Relaxed structures from a DFT study of interstitial O in amorphous InGaZnO4

They can include metastable forms and reference structures, such as a clean host or a free molecule. Learned potentials proposed many of the starting structures, and made any amorphous part.

A periodic cell (Ga24In24O97Zn24), relaxed in r2SCAN:
169
Lattice="12.9591 0 0 0 12.9591 0 0 0 12.9591" pbc="T T T"
Ga 9.135 12.252 0.021
O 7.55 0.283 0.223
O 10.403 0.6 0.239
Zn 1.167 10.163 0.196
O 3.348 5.739 0.325
In 5.379 6.179 0.417
In 10.201 2.638 0.594
Zn 11.267 9.785 0.563
Zn 8.744 8.292 0.81
In 12.002 6.893 0.967
O 0.459 0.925 1.103
O 2.763 9.67 1.148
Zn 11.836 12.729 1.118
O 7.644 6.778 1.197
O 9.616 4.519 1.258
O 12.635 10.964 1.303
O 6.76 2.615 1.355
In 2.571 4.261 1.608
O 10.461 8.306 1.565
In 4.36 10.997 1.573
O 3.461 12.872 1.592
O 6.103 9.556 1.679
O 8.988 11.297 1.741
Ga 7.081 0.87 1.929
O 4.074 2.894 2.081
Zn 1.603 12.586 2.061
O 0.799 7.009 2.229
O 5.633 5.311 2.279
Ga 7.344 10.798 2.346
O 0.649 3.931 2.408
O 6.153 12.248 2.477
O 10.946 2.524 2.602
In 2.276 8.341 2.636
Ga 5.76 3.499 2.693
Ga 3.578 1.311 2.754
O 11.48 5.976 2.949
O 8.577 0.928 3.042
Ga 7.614 6.251 2.986
O 4.142 7.618 3.005
In 12.874 2.025 3.064
Zn 9.865 12.445 3.224
O 11.752 12.595 3.164
In 10.151 4.327 3.31
Ga 0.384 5.547 3.262
Ga 12.562 10.916 3.253
O 1.422 11.169 3.326
O 1.895 1.249 3.481
O 6.135 1.716 3.63
O 2.813 5.203 3.553
Zn 10.605 7.836 3.627
O 8.077 4.556 3.656
O 4.191 10.64 3.789
Ga 4.569 5.944 3.855
In 5.487 8.943 3.888
O 11.854 9.397 3.957
O 7.315 10.018 3.987
O 6.313 6.933 4.148
O 8.788 7.287 4.124
O 4.882 1.191 4.207
Zn 5.251 12.131 4.44
O 5.316 4.141 4.52
O 1.928 8.849 4.655
Ga 2.43 10.801 4.903
In 8.01 1.143 4.98
O 0.501 5.464 5.088
O 9.467 12.031 5.143
O 12.934 1.758 5.157
Zn 7.147 4.49 5.336
Ga 1.748 1.155 5.442
O 10.822 4.072 5.374
O 3.047 12.614 5.357
Zn 8.189 10.65 5.517
In 2.389 4.755 5.624
O 11.28 7.238 5.595
Ga 7.472 7.642 5.562
O 4.002 6.269 5.742
O 6.755 12.485 5.687
In 12.875 8.925 5.763
O 2.756 2.706 5.886
Ga 11.817 5.494 5.941
O 0.624 10.936 5.906
O 5.94 8.726 6.042
In 4.86 2.66 6.074
O 7.045 2.66 6.106
Zn 11.439 2.335 6.202
In 3.025 8.087 6.353
O 9.551 1.487 6.501
O 8.646 8.927 6.468
O 7.099 6.023 6.584
O 3.368 10.169 6.563
Ga 9.916 12.601 6.829
Ga 10.233 8.017 6.915
O 1.134 7.935 7.166
O 1.383 0.372 7.26
O 11.379 9.403 7.266
Ga 0.13 11.902 7.336
O 4.754 1.014 7.442
Ga 5.33 6.055 7.367
In 3.374 12.16 7.422
Ga 6.344 12.811 7.462
O 4.817 4.237 7.585
O 11.527 12.812 7.611
Zn 8.138 2.401 7.719
O 2.063 5.092 7.725
O 12.175 5.489 7.732
O 8.713 11.725 7.942
O 4.268 7.487 8.026
In 5.348 9.432 7.997
O 12.446 2.48 8.125
O 5.318 11.479 8.09
O 9.635 6.856 8.178
Zn 8.089 5.721 8.445
Zn 8.583 9.804 8.355
Zn 1.375 1.75 8.633
O 7.141 0.969 8.66
Ga 3.328 4.24 8.718
In 0.829 6.573 8.659
O 8.401 3.862 8.85
Ga 12.197 4.097 8.889
O 6.248 6.138 9.141
Zn 11.869 9.559 9.128
O 0.09 11.095 9.058
Zn 11.623 1.011 9.241
O 7.043 9.105 9.2
O 2.971 2.54 9.286
O 2.715 12.329 9.382
In 4.888 1.548 9.545
Zn 8.542 12.95 9.597
O 9.862 1.434 9.772
O 12.294 7.723 9.816
O 9.938 9.306 9.823
O 4.128 9.481 9.81
O 10.823 4.426 10.102
Ga 9.401 3.18 10.22
O 0.464 4.659 10.181
O 3.86 5.207 10.235
In 10.331 7.043 10.159
In 4.015 7.451 10.167
Ga 1.103 12.06 10.244
O 0.346 0.841 10.415
Zn 5.91 4.703 10.383
O 1.979 7.087 10.439
Zn 7.038 7.634 10.425
O 5.941 2.836 10.691
O 8.477 6.424 10.783
In 3.841 11.225 10.838
O 5.008 12.951 10.812
O 8.197 11.805 11.113
Ga 9.04 10.136 11.187
Zn 0.474 7.683 11.446
Ga 12.029 4.817 11.639
In 2.193 5.13 11.596
O 1.818 11.267 11.714
O 5.437 7.61 11.787
O 8.8 3.234 11.949
Zn 6.39 12.408 11.922
O 10.773 6.2 12.195
O 7.965 9.046 12.206
In 0.643 1.964 12.261
O 6.562 4.909 12.269
O 10.294 10.879 12.321
Zn 6.775 2.89 12.412
O 11.891 3.121 12.352
O 0.363 5.868 12.53
O 5.129 10.938 12.521
O 2.111 3.306 12.631
In 8.63 5.392 12.628
Zn 6.045 9.256 12.653
O 12.802 8.694 12.864

A periodic cell (Ga24In24O97Zn24), relaxed in HSE06:
169
Lattice="12.9591 0 0 0 12.9591 0 0 0 12.9591" pbc="T T T"
Ga 9.122 12.266 0.029
O 7.539 0.306 0.219
Zn 1.176 10.153 0.195
O 10.395 0.603 0.255
O 3.348 5.719 0.304
In 5.372 6.147 0.388
In 10.23 2.637 0.579
Zn 11.289 9.787 0.554
Zn 8.759 8.276 0.797
In 12.025 6.903 0.958
O 0.456 0.932 1.102
Zn 11.839 12.731 1.127
O 7.663 6.764 1.195
O 2.753 9.674 1.184
O 9.617 4.493 1.25
O 12.65 10.961 1.311
O 6.736 2.631 1.36
O 10.482 8.3 1.548
In 2.569 4.262 1.591
In 4.343 10.995 1.588
O 3.441 12.858 1.598
O 6.091 9.57 1.702
O 8.961 11.323 1.752
Ga 7.081 0.896 1.925
O 4.037 2.877 2.063
Zn 1.587 12.59 2.087
O 0.803 7.027 2.235
O 5.59 5.319 2.259
Ga 7.319 10.828 2.337
O 0.663 3.939 2.396
O 6.141 12.281 2.444
O 10.973 2.53 2.584
Ga 5.7 3.508 2.668
In 2.269 8.353 2.667
Ga 3.571 1.294 2.757
O 11.495 5.971 2.93
Ga 7.643 6.299 2.988
O 8.557 0.943 3.07
In 12.893 2.046 3.063
O 4.125 7.65 3.063
O 11.74 12.582 3.151
In 10.18 4.32 3.29
Ga 0.406 5.551 3.251
Ga 12.553 10.914 3.261
Zn 9.851 12.471 3.251
O 1.404 11.174 3.355
O 1.893 1.253 3.481
O 2.808 5.208 3.539
O 6.092 1.738 3.62
Zn 10.63 7.819 3.623
O 8.141 4.637 3.679
Ga 4.558 5.958 3.847
O 4.207 10.669 3.805
In 5.479 8.961 3.919
O 11.853 9.399 3.983
O 7.231 10.15 4.023
O 6.312 6.931 4.134
O 8.759 7.407 4.098
O 4.882 1.2 4.188
Zn 5.376 12.108 4.411
O 5.301 4.147 4.5
O 1.917 8.86 4.67
Ga 2.428 10.814 4.918
In 7.96 1.243 4.97
O 12.939 1.753 5.143
O 0.513 5.442 5.072
O 9.593 11.896 5.145
Zn 7.122 4.518 5.301
O 10.846 4.047 5.352
Zn 8.496 10.405 5.364
O 2.999 12.621 5.387
Ga 1.745 1.161 5.451
In 2.4 4.764 5.618
O 11.275 7.196 5.59
Ga 7.448 7.616 5.575
O 3.987 6.279 5.742
O 6.761 12.636 5.683
In 12.875 8.939 5.782
O 2.76 2.721 5.868
Ga 11.839 5.462 5.926
O 0.62 10.929 5.946
O 5.939 8.701 6.044
In 4.849 2.667 6.077
O 7.023 2.722 6.12
Zn 11.44 2.304 6.199
In 3.018 8.09 6.359
O 9.514 1.453 6.453
O 8.675 8.84 6.495
O 7.089 6.02 6.586
O 3.361 10.159 6.565
Ga 9.894 12.579 6.81
Ga 10.263 7.934 6.946
O 1.132 7.919 7.157
O 1.373 0.393 7.281
O 11.375 9.344 7.279
Ga 0.117 11.937 7.338
Ga 5.326 6.058 7.379
In 3.368 12.157 7.417
Ga 6.321 12.844 7.441
O 4.736 1.041 7.468
O 4.797 4.25 7.574
O 11.518 12.857 7.563
Zn 8.12 2.383 7.725
O 2.059 5.095 7.717
O 12.181 5.48 7.719
O 4.277 7.494 8.03
In 5.358 9.438 7.99
O 5.317 11.478 8.014
O 8.779 11.707 7.987
O 12.437 2.491 8.139
O 9.646 6.817 8.225
Zn 8.092 5.687 8.441
Zn 8.591 9.8 8.358
In 0.822 6.569 8.65
O 7.146 0.95 8.656
Zn 1.364 1.758 8.656
Ga 3.318 4.247 8.711
O 8.425 3.839 8.85
Ga 12.19 4.107 8.892
O 6.264 6.117 9.14
Zn 11.854 9.564 9.134
O 0.037 11.134 9.066
Zn 11.622 1.002 9.23
O 7.043 9.089 9.178
O 2.967 2.553 9.294
O 2.71 12.287 9.37
In 4.859 1.539 9.565
Zn 8.553 12.932 9.593
O 9.87 1.421 9.79
O 12.283 7.716 9.81
O 4.156 9.484 9.813
O 9.93 9.299 9.857
O 10.832 4.408 10.115
Ga 9.416 3.163 10.224
O 0.461 4.68 10.174
O 3.849 5.22 10.225
In 10.323 7.059 10.194
In 4.001 7.465 10.162
Ga 1.1 12.054 10.238
O 0.361 0.838 10.433
Zn 5.887 4.69 10.386
O 1.979 7.089 10.42
Zn 7.029 7.622 10.413
O 5.914 2.821 10.695
O 8.485 6.455 10.84
In 3.831 11.212 10.843
O 5.002 12.923 10.793
O 8.195 11.807 11.134
Ga 9.035 10.144 11.211
Zn 0.462 7.664 11.43
Ga 12.038 4.817 11.638
In 2.191 5.129 11.583
O 1.817 11.239 11.692
O 5.42 7.602 11.789
O 8.81 3.23 11.947
Zn 6.378 12.392 11.93
O 10.794 6.195 12.199
O 7.954 9.07 12.231
In 0.649 1.961 12.268
O 6.57 4.9 12.262
O 10.281 10.884 12.345
Zn 6.79 2.881 12.403
O 11.911 3.122 12.351
O 0.374 5.867 12.526
O 5.106 10.93 12.534
O 2.1 3.312 12.612
In 8.631 5.373 12.638
Zn 6.033 9.249 12.672
O 12.813 8.69 12.849

A periodic cell (Ga24In24O97Zn24, charge -1, net moment 1 μB), relaxed in r2SCAN:
169
Lattice="12.9591 0 0 0 12.9591 0 0 0 12.9591" pbc="T T T"
O 7.644 0.323 0.088
O 10.366 0.535 0.29
Zn 11.409 9.806 0.312
Zn 1.234 10.221 0.271
O 3.393 5.683 0.355
In 5.423 6.179 0.521
In 10.182 2.608 0.577
In 12.105 6.898 0.822
Zn 8.787 8.71 1.004
O 0.441 0.937 1.098
O 7.739 6.973 1.175
O 2.819 9.667 1.196
Zn 11.817 12.72 1.174
O 9.426 4.419 1.317
O 10.659 8.316 1.266
O 8.751 10.838 1.286
O 12.629 10.961 1.301
O 6.741 2.506 1.397
O 3.533 0.028 1.614
In 2.641 4.173 1.632
In 4.34 11.081 1.611
Ga 7.22 0.803 1.809
O 6.032 9.56 1.788
O 4.239 2.978 2.139
Zn 1.697 12.768 2.133
O 0.841 6.994 2.181
O 0.665 3.939 2.324
O 6.143 12.327 2.309
O 5.789 5.408 2.4
Ga 7.297 10.854 2.352
O 10.92 2.479 2.598
In 2.333 8.288 2.644
Ga 5.957 3.565 2.765
O 11.47 5.942 2.808
Ga 3.83 1.357 2.875
In 12.912 2.06 3.004
Ga 7.852 6.843 3.025
O 4.207 7.615 3.126
O 8.456 0.602 3.158
Ga 0.346 5.533 3.18
Ga 12.629 10.943 3.249
O 11.853 12.65 3.186
In 10.044 4.28 3.31
O 8.958 8.355 3.348
O 1.476 11.275 3.303
O 2.033 1.411 3.436
Zn 10.849 7.842 3.357
O 2.84 5.193 3.551
O 7.794 3.295 3.695
Ga 4.581 5.913 3.882
In 5.459 9.1 3.934
O 12.053 9.324 3.855
O 4.241 10.828 3.853
Zn 10.12 12.885 3.858
O 7.112 10.464 4.131
O 5.181 1.322 4.152
O 8.594 5.579 4.182
O 6.54 7.268 4.26
Zn 5.575 12.261 4.381
O 5.393 4.216 4.562
O 2.02 8.921 4.622
Zn 8.875 9.831 4.682
Ga 2.461 10.88 4.893
In 7.88 1.527 4.958
O 0.469 5.426 5.006
O 0.02 1.756 5.079
O 9.932 11.342 5.103
O 10.829 3.966 5.328
Zn 7.259 4.603 5.26
Ga 1.765 1.192 5.391
O 2.963 12.684 5.392
O 11.161 7.131 5.453
In 2.357 4.761 5.607
In 12.877 8.914 5.739
O 9.79 1.061 5.773
O 4.007 6.236 5.768
O 0.537 10.94 5.843
O 6.87 12.826 5.755
In 4.848 2.575 5.949
O 2.749 2.729 5.907
Ga 11.783 5.424 5.859
Ga 7.054 7.697 6
Zn 11.418 2.207 6.082
O 5.572 8.784 6.152
O 7.003 2.883 6.314
In 3.092 8.139 6.312
O 8.574 8.7 6.378
O 3.238 10.243 6.649
Ga 9.837 12.309 6.644
O 6.917 6.002 6.741
Ga 10.188 7.824 6.865
O 1.153 7.842 7.035
O 11.322 9.228 7.205
O 1.299 0.363 7.283
Ga 0.064 11.899 7.289
In 3.342 12.24 7.428
O 4.729 1.054 7.498
Ga 5.159 5.954 7.493
Ga 6.373 12.819 7.484
O 11.388 12.683 7.596
O 4.791 4.119 7.675
O 2.051 5.019 7.713
O 12.181 5.466 7.651
O 8.628 11.735 7.928
O 12.351 2.428 8.047
O 4.14 7.449 8.077
In 5.185 9.494 8.128
O 5.293 11.527 8.12
Zn 7.193 2.709 8.202
O 9.604 6.715 8.169
Zn 8.5 9.813 8.215
Zn 1.257 1.717 8.647
In 0.849 6.541 8.589
Ga 3.259 4.128 8.744
Zn 7.952 5.824 8.658
O 7.019 0.923 8.828
Ga 12.167 4.063 8.8
O 8.241 3.954 9.036
O 7.011 8.95 9.015
O 0.083 11.037 9.009
Zn 11.543 0.94 9.148
Zn 11.81 9.531 9.053
O 6.066 6.168 9.302
O 2.842 2.467 9.367
O 2.722 12.314 9.416
In 4.724 1.459 9.643
Zn 8.57 12.949 9.557
O 9.884 9.247 9.698
O 9.841 1.432 9.784
O 12.297 7.688 9.756
O 10.803 4.391 10.024
O 4.12 9.434 9.955
O 0.443 4.566 10.118
In 10.338 6.982 10.125
Ga 9.384 3.167 10.22
In 4.087 7.349 10.212
Ga 1.072 12.026 10.206
O 3.808 5.083 10.27
O 0.279 0.795 10.388
O 2.019 7.017 10.361
Zn 5.837 4.681 10.518
Zn 7.068 7.764 10.56
O 5.918 2.79 10.674
O 8.453 6.426 10.761
In 3.795 11.209 10.937
O 4.904 0.005 10.999
O 8.176 11.745 11.043
Ga 9.046 10.084 11.097
Zn 0.567 7.727 11.319
Ga 12.032 4.754 11.555
In 2.195 5.081 11.625
O 1.78 11.297 11.725
O 5.435 7.591 11.887
Zn 6.406 12.344 11.913
O 8.809 3.231 11.958
O 10.774 6.098 12.141
O 7.945 8.998 12.089
O 10.39 10.885 12.094
In 0.63 1.925 12.229
O 11.874 3.09 12.338
Zn 6.835 2.848 12.409
O 6.579 4.869 12.369
O 0.374 5.843 12.419
O 2.11 3.251 12.639
O 5.153 10.902 12.567
In 8.639 5.486 12.686
O 0.03 8.718 12.758
Zn 6.077 9.23 12.777
Ga 9.158 12.156 12.857

A periodic cell (Ga24In24O97Zn24, charge -1, net moment 1 μB), relaxed in HSE06:
169
Lattice="12.9591 0 0 0 12.9591 0 0 0 12.9591" pbc="T T T"
O 7.63 0.303 0.103
O 10.354 0.537 0.31
O 3.389 5.668 0.329
Zn 11.43 9.807 0.315
Zn 1.246 10.204 0.258
In 5.41 6.163 0.495
In 10.203 2.609 0.568
In 12.129 6.906 0.82
Zn 8.8 8.698 1.028
O 0.437 0.95 1.106
O 7.764 6.953 1.196
O 2.812 9.676 1.228
Zn 11.819 12.728 1.187
O 9.476 4.425 1.291
O 10.682 8.31 1.261
O 8.736 10.835 1.301
O 12.649 10.964 1.299
O 6.681 2.485 1.39
O 3.522 0.015 1.629
In 2.638 4.186 1.611
In 4.332 11.078 1.623
Ga 7.202 0.799 1.812
O 6.009 9.567 1.792
O 4.197 2.975 2.136
Zn 1.685 12.765 2.15
O 0.863 7.012 2.182
O 0.684 3.953 2.322
O 6.135 12.324 2.323
O 5.719 5.409 2.373
Ga 7.277 10.849 2.353
O 10.954 2.507 2.58
Ga 5.908 3.574 2.737
In 2.335 8.309 2.671
O 11.51 5.952 2.801
Ga 3.81 1.356 2.873
In 12.93 2.087 3.005
Ga 7.886 6.832 3.045
O 8.447 0.62 3.153
Ga 0.39 5.548 3.182
O 4.194 7.632 3.173
Ga 12.628 10.935 3.241
O 11.825 12.618 3.183
In 10.1 4.308 3.281
O 1.464 11.279 3.33
O 2.022 1.403 3.443
Zn 10.875 7.847 3.358
O 8.985 8.339 3.354
O 2.822 5.196 3.549
O 7.79 3.237 3.575
Ga 4.553 5.915 3.876
In 5.463 9.101 3.945
O 12.069 9.325 3.878
O 4.24 10.821 3.861
Zn 10.093 12.848 3.854
O 8.547 5.466 4.119
O 7.115 10.444 4.126
O 5.151 1.33 4.151
O 6.568 7.276 4.265
Zn 5.559 12.272 4.378
O 5.393 4.218 4.54
O 2.016 8.924 4.639
Zn 8.871 9.816 4.69
Ga 2.456 10.879 4.908
In 7.891 1.523 4.955
O 0.483 5.424 5.005
O 0.026 1.753 5.068
O 9.916 11.338 5.116
O 10.855 3.971 5.303
Zn 7.205 4.659 5.301
Ga 1.768 1.196 5.396
O 2.954 12.682 5.409
O 11.155 7.114 5.463
In 2.362 4.769 5.614
O 6.857 12.846 5.746
O 9.779 1.062 5.781
O 3.994 6.242 5.768
In 12.883 8.93 5.761
In 4.846 2.579 5.934
O 2.757 2.742 5.886
Ga 11.8 5.422 5.856
O 0.545 10.936 5.881
Ga 7.051 7.717 6.007
Zn 11.42 2.206 6.064
O 5.573 8.794 6.157
O 7.007 2.89 6.268
In 3.087 8.144 6.32
O 8.584 8.689 6.389
Ga 9.848 12.31 6.649
O 3.229 10.238 6.652
O 6.908 6.042 6.773
Ga 10.194 7.805 6.874
O 1.153 7.836 7.035
O 11.326 9.207 7.213
O 1.304 0.373 7.29
Ga 0.07 11.914 7.306
In 3.335 12.232 7.429
O 4.726 1.071 7.497
Ga 5.158 5.97 7.511
Ga 6.339 12.846 7.466
O 12.189 5.459 7.648
O 11.399 12.704 7.584
O 4.786 4.138 7.658
O 2.05 5.021 7.713
O 8.669 11.72 7.938
O 12.359 2.437 8.064
Zn 7.26 2.696 8.144
O 4.144 7.461 8.078
In 5.198 9.498 8.132
O 5.285 11.524 8.065
O 9.608 6.724 8.195
Zn 8.512 9.805 8.225
In 0.849 6.54 8.582
Zn 1.261 1.716 8.665
Ga 3.263 4.132 8.734
Zn 7.955 5.822 8.686
O 7.037 0.928 8.792
Ga 12.166 4.069 8.807
O 8.24 3.945 9.045
O 7.01 8.96 9.024
O 0.06 11.057 9.027
Zn 11.54 0.952 9.148
Zn 11.806 9.531 9.057
O 6.057 6.175 9.322
O 2.863 2.47 9.353
O 2.711 12.284 9.405
Zn 8.566 12.936 9.548
In 4.736 1.473 9.639
O 12.293 7.682 9.748
O 9.885 9.246 9.732
O 9.836 1.428 9.788
O 10.807 4.368 10.031
O 4.141 9.434 9.955
O 0.437 4.584 10.12
In 10.333 7.007 10.14
Ga 9.384 3.159 10.229
In 4.08 7.354 10.207
Ga 1.073 12.026 10.214
O 3.796 5.087 10.262
O 2.022 7.019 10.346
O 0.295 0.797 10.411
Zn 5.823 4.675 10.525
Zn 7.064 7.767 10.573
O 5.896 2.786 10.693
O 8.461 6.434 10.779
In 3.794 11.203 10.926
O 4.932 12.927 10.923
Ga 9.039 10.086 11.123
O 8.182 11.746 11.053
Zn 0.554 7.704 11.306
Ga 12.03 4.759 11.553
In 2.187 5.078 11.609
O 1.794 11.286 11.716
O 5.413 7.591 11.894
Zn 6.401 12.331 11.911
O 8.813 3.222 11.965
O 10.789 6.113 12.126
O 7.933 9.002 12.104
O 10.378 10.882 12.122
In 0.628 1.928 12.242
O 11.885 3.095 12.335
Zn 6.839 2.852 12.412
O 6.593 4.877 12.371
O 0.377 5.843 12.42
O 2.096 3.257 12.624
O 5.127 10.91 12.573
In 8.647 5.491 12.695
O 0.04 8.713 12.744
Zn 6.06 9.238 12.781
Ga 9.15 12.156 12.877

A periodic cell (Ga24In24O97Zn24, charge -2), relaxed in r2SCAN:
169
Lattice="12.9591 0 0 0 12.9591 0 0 0 12.9591" pbc="T T T"
O 7.654 0.31 0.074
O 10.375 0.543 0.275
Zn 11.414 9.803 0.298
Zn 1.241 10.218 0.283
O 3.405 5.676 0.376
In 5.441 6.181 0.55
In 10.181 2.619 0.58
In 12.099 6.89 0.825
Zn 8.783 8.734 1.043
O 0.429 0.948 1.106
O 7.746 6.981 1.194
O 10.662 8.314 1.242
O 2.824 9.661 1.207
Zn 11.811 12.722 1.177
O 6.735 2.488 1.348
O 9.416 4.423 1.312
O 8.751 10.844 1.271
O 12.627 10.963 1.294
O 3.517 0.033 1.615
In 4.34 11.09 1.612
In 2.673 4.156 1.661
Ga 7.237 0.808 1.796
O 6.047 9.585 1.793
O 4.281 2.977 2.18
O 0.843 6.979 2.178
Zn 1.688 12.787 2.15
O 0.677 3.933 2.317
O 6.115 12.341 2.277
O 5.807 5.381 2.409
Ga 7.309 10.903 2.357
O 10.893 2.485 2.61
In 2.348 8.253 2.639
Ga 6.052 3.542 2.792
O 11.45 5.939 2.79
Ga 3.846 1.354 2.885
In 12.892 2.076 3.009
O 8.428 0.443 3.149
Ga 7.912 6.872 3.054
O 4.231 7.596 3.106
Ga 0.307 5.519 3.167
Ga 12.627 10.936 3.242
O 11.855 12.645 3.184
In 9.898 4.24 3.348
O 8.964 8.445 3.296
O 1.47 11.281 3.303
O 2.035 1.431 3.434
Zn 10.834 7.829 3.353
O 2.85 5.2 3.556
O 7.775 3.233 3.719
O 12.058 9.314 3.841
Ga 4.604 5.89 3.881
In 5.469 9.102 3.917
O 4.238 10.823 3.854
Zn 10.119 12.865 3.857
O 7.099 10.5 4.134
O 5.167 1.286 4.186
O 8.667 5.689 4.227
O 6.557 7.297 4.252
Zn 5.601 12.246 4.384
O 5.394 4.229 4.589
O 2.026 8.915 4.61
Zn 8.866 9.857 4.678
In 7.865 1.522 4.915
Ga 2.46 10.877 4.884
O 0.458 5.401 4.993
O 0.019 1.753 5.08
O 9.965 11.327 5.12
Zn 7.301 4.598 5.234
O 10.814 3.953 5.342
Ga 1.77 1.203 5.382
O 2.942 12.68 5.39
O 11.192 7.145 5.454
In 2.358 4.766 5.601
In 12.871 8.904 5.732
O 9.783 1.053 5.756
Ga 11.769 5.416 5.844
O 4.004 6.248 5.767
O 0.531 10.93 5.845
O 6.892 12.812 5.769
O 2.751 2.734 5.914
In 4.861 2.595 5.951
Ga 7.058 7.697 5.995
Zn 11.405 2.199 6.073
O 5.577 8.794 6.151
O 6.99 2.849 6.339
In 3.097 8.147 6.307
O 8.579 8.707 6.37
O 3.229 10.247 6.643
Ga 9.839 12.316 6.642
O 6.913 6.027 6.771
Ga 10.188 7.821 6.854
O 1.157 7.843 7.031
O 11.323 9.223 7.21
O 1.298 0.361 7.29
Ga 0.062 11.899 7.286
In 3.331 12.24 7.424
O 4.71 1.058 7.503
Ga 5.153 5.965 7.484
Ga 6.343 12.847 7.476
O 12.182 5.471 7.639
O 11.396 12.702 7.588
O 4.781 4.137 7.688
O 2.045 5.019 7.711
O 8.668 11.722 7.944
O 12.359 2.431 8.051
O 4.136 7.458 8.078
In 5.198 9.495 8.128
O 5.285 11.531 8.112
Zn 7.214 2.697 8.205
O 9.603 6.719 8.164
Zn 8.514 9.807 8.213
Zn 1.256 1.72 8.646
Zn 7.937 5.833 8.646
In 0.853 6.545 8.586
O 7.008 0.91 8.844
Ga 3.251 4.134 8.751
Ga 12.172 4.07 8.79
O 8.23 3.966 9.048
O 7.022 8.96 9.025
O 0.076 11.039 9.013
Zn 11.543 0.947 9.148
Zn 11.809 9.528 9.054
O 6.05 6.194 9.326
O 2.838 2.47 9.373
O 2.717 12.305 9.417
In 4.725 1.464 9.645
Zn 8.57 12.941 9.551
O 9.891 9.236 9.708
O 9.834 1.438 9.768
O 12.302 7.684 9.756
O 10.807 4.391 10.014
O 4.131 9.433 9.956
O 0.445 4.571 10.114
In 10.337 6.981 10.119
Ga 9.383 3.174 10.218
In 4.1 7.346 10.215
Ga 1.068 12.026 10.211
O 3.8 5.08 10.282
O 0.278 0.795 10.398
O 2.027 7.023 10.36
Zn 5.838 4.691 10.519
Zn 7.067 7.766 10.571
O 5.914 2.8 10.666
O 8.455 6.428 10.759
In 3.795 11.207 10.935
O 4.899 0.008 11.002
O 8.173 11.735 11.033
Ga 9.044 10.078 11.1
Zn 0.572 7.724 11.32
Ga 12.036 4.757 11.546
In 2.205 5.085 11.65
O 1.778 11.292 11.727
O 5.431 7.594 11.909
Zn 6.406 12.34 11.911
O 8.813 3.233 11.953
O 10.778 6.096 12.131
O 7.945 8.994 12.093
O 10.397 10.889 12.081
In 0.633 1.931 12.238
O 11.877 3.097 12.338
Zn 6.828 2.852 12.398
O 6.581 4.881 12.366
O 0.376 5.846 12.415
O 5.149 10.898 12.563
O 2.121 3.247 12.652
In 8.635 5.501 12.693
O 0.041 8.718 12.758
Zn 6.084 9.232 12.793
Ga 9.166 12.159 12.851
